Relaxed structures from a DFT study of the aqueous equilibrium [Sn(H2O)6]⁴⁺ + F⁻ ⇌ [SnF(H2O)5]³⁺ + H2O

They can include metastable forms and fragments. Learned potentials proposed many of the starting structures.

A dissolved species (1 F, 12 H, 6 O and 1 Sn atoms, charge +3, singlet), relaxed in B3LYP-D4 in a continuum of water:
20
pbc="F F F"
Sn 0.091 -0.25 0.191
F 0.534 -1.569 1.593
O -1.625 -0.205 1.56
O 1.4 -1.759 -0.767
O 1.183 0.692 -1.43
O -1.334 -1.214 -1.038
O 1.188 1.104 1.421
O -0.978 1.592 -0.372
H -1.47 -0.669 2.404
H -2.068 0.639 1.767
H 1.328 -1.916 -1.727
H 1.377 -2.629 -0.327
H 2.149 0.556 -1.475
H 1.009 1.644 -1.554
H -2.247 -0.865 -1.037
H -1.083 -1.399 -1.965
H 1.797 1.734 0.989
H 1.647 0.728 2.197
H -1.879 1.493 -0.734
H -1.02 2.293 0.306

A dissolved species (1 F, 10 H, 5 O and 1 Sn atoms, charge +3, singlet), relaxed in B3LYP-D4 in a continuum of water:
17
pbc="F F F"
Sn 0.268 -0.381 0.031
F 1.179 -2.081 0.159
O -0.689 1.488 -0.173
O -1.455 -1.25 -0.819
O -0.52 -0.564 1.97
O 1.084 -0.019 -1.874
O 1.908 0.658 0.848
H 2.369 1.313 0.285
H -1.334 -0.066 2.19
H -1.687 -1.007 -1.738
H 1.365 -0.782 -2.418
H -0.383 2.227 0.39
H -0.601 -1.461 2.353
H 0.635 0.622 -2.461
H -1.667 1.506 -0.191
H 1.809 1.046 1.741
H -2.281 -1.248 -0.293

A dissolved species (1 F, 12 H, 6 O and 1 Sn atoms, charge +3, singlet), relaxed in B3LYP-D4 in a continuum of water:
20
pbc="F F F"
Sn 0.086 -0.127 0.274
F 0.643 -0.953 1.987
O -1.78 -0.716 1.255
O 1.111 -1.897 -0.39
O 1.095 0.559 -1.527
O -1.29 -0.625 -1.33
O 1.517 1.276 1.143
O -0.91 1.761 0.093
H -1.71 -0.794 2.225
H -2.596 -0.22 1.057
H 0.874 -2.283 -1.256
H 1.168 -2.623 0.26
H 2.043 0.339 -1.611
H 1.005 1.51 -1.735
H -0.897 -0.649 -2.224
H -1.82 -1.438 -1.228
H 2.013 1.887 0.567
H 2.145 0.884 1.778
H -1.844 1.74 -0.193
H -0.854 2.369 0.856

A dissolved species (1 F, 12 H, 6 O and 1 Sn atoms, charge +3, singlet), relaxed in B3LYP-D4 in a continuum of water:
20
pbc="F F F"
Sn -0.17 0.261 -0.055
F -1.254 1.892 -0.352
O 0.926 -0.759 -1.583
O -1.03 0.582 1.886
O 1.285 1.848 -0.437
O -0.542 -1.776 0.626
O -1.732 -0.337 -1.46
O 1.596 -0.265 1.094
H 0.641 -0.617 -2.507
H 1.899 -0.671 -1.563
H -1.32 1.495 2.077
H -0.568 0.239 2.675
H 0.94 2.587 -0.973
H 2.165 1.614 -0.789
H -0.39 -2.488 -0.025
H -1.409 -1.952 1.041
H -2.03 -1.266 -1.496
H -2.523 0.233 -1.458
H 1.506 -1.054 1.661
H 2.008 0.434 1.637

A dissolved species with 12 outer waters (1 F, 36 H, 18 O and 1 Sn atoms, charge +3, singlet), relaxed in B3LYP-D4 in a continuum of water:
56
pbc="F F F"
Sn 0.825 -1.043 0.12
F 2.05 -2.294 1.101
O -0.35 -1.625 1.815
O 1.436 -2.757 -1.264
O 1.567 -0.018 -1.578
O -0.953 -1.719 -0.861
O 2.197 0.302 1.085
O -0.361 0.78 0.28
H 0.155 -1.85 2.649
H -1.14 -1.07 2.094
H 1.537 -2.547 -2.229
H 2.276 -3.137 -0.958
H 1.548 -0.501 -2.457
H 1.257 0.934 -1.727
H -1.783 -1.245 -0.569
H -0.994 -1.75 -1.872
H 2.246 1.255 0.761
H 2.099 0.348 2.086
H -1.313 0.674 0.039
H -0.363 1.186 1.209
O 1.402 -1.591 -3.663
H 1.887 -1.615 -4.502
H 0.434 -1.674 -3.853
O -0.452 1.845 2.665
H -0.242 2.772 2.379
H 0.34 1.498 3.132
O -1.336 3.535 -0.905
H -1.813 4.229 -1.387
H -2.001 2.85 -0.723
O 0.947 2.487 -1.988
H 0.077 2.863 -1.701
H 1.133 2.842 -2.871
O 2.374 2.811 0.302
H 2.004 2.81 -0.614
H 3.286 3.131 0.227
O 1.758 0.484 3.674
H 1.517 -0.419 3.988
H 2.462 0.804 4.258
O -1.244 -1.828 -3.464
H -1.67 -2.689 -3.723
H -1.829 -1.126 -3.788
O -2.894 -0.117 -0.025
H -3.733 0.122 -0.445
H -3.03 -0.124 0.95
O 0.899 -2.083 4.128
H 0.295 -2.271 4.865
H 1.564 -2.79 4.151
O -2.372 -0.11 2.632
H -1.864 0.714 2.816
H -2.812 -0.359 3.459
O -2.293 -4.231 -4.081
H -3.207 -4.351 -3.777
H -2.324 -4.421 -5.032
O 0.178 4.181 1.428
H 1.039 3.837 1.107
H -0.415 4.059 0.656

A dissolved species with 12 outer waters (1 F, 34 H, 17 O and 1 Sn atoms, charge +3, singlet), relaxed in B3LYP-D4 in a continuum of water:
53
pbc="F F F"
Sn -0.12 -1.09 -0.187
F -0.399 -2.94 -0.815
O 0.2 0.892 0.397
O -2.04 -0.58 -0.809
O -0.725 -1.608 1.731
O 0.631 -0.592 -2.099
O 1.82 -1.617 0.386
H 2.512 -1.498 -0.327
H -1.255 -0.959 2.307
H -2.132 0.069 -1.608
H 1.604 -0.827 -2.191
H 0.769 1.097 1.213
H -1.113 -2.542 1.86
H 0.536 0.388 -2.37
H -0.604 1.511 0.445
H 2.173 -1.32 1.312
H -2.67 -0.239 -0.09
O -2.149 -0.042 3.223
H -1.744 0.842 3.418
H -2.407 -0.431 4.073
O 3.878 -3.636 -2.996
H 3.943 -3.603 -3.964
H 4.739 -3.977 -2.704
O 1.455 1.555 2.575
H 2.08 2.291 2.473
H 0.654 1.931 3.022
O -3.592 0.455 0.996
H -3.275 0.207 1.899
H -4.55 0.315 0.972
O -1.812 2.504 0.711
H -2.623 1.943 0.715
H -1.959 3.207 0.059
O 3.166 -1.303 -1.866
H 3.861 -0.64 -1.994
H 3.479 -2.14 -2.305
O 1.435 2.414 -5.19
H 1.23 3.298 -5.536
H 2.405 2.374 -5.18
O 0.308 1.867 -2.813
H 0.611 2.506 -2.149
H 0.747 2.114 -3.672
O -2.286 1.035 -2.769
H -2.922 1.736 -2.556
H -1.407 1.481 -2.838
O 2.656 -0.884 2.669
H 2.317 -1.468 3.366
H 2.217 -0.011 2.811
O -1.675 -3.983 2.07
H -2.469 -4.139 1.532
H -1.955 -4.145 2.985
O -0.989 2.399 3.349
H -1.228 3.091 3.984
H -1.327 2.692 2.472
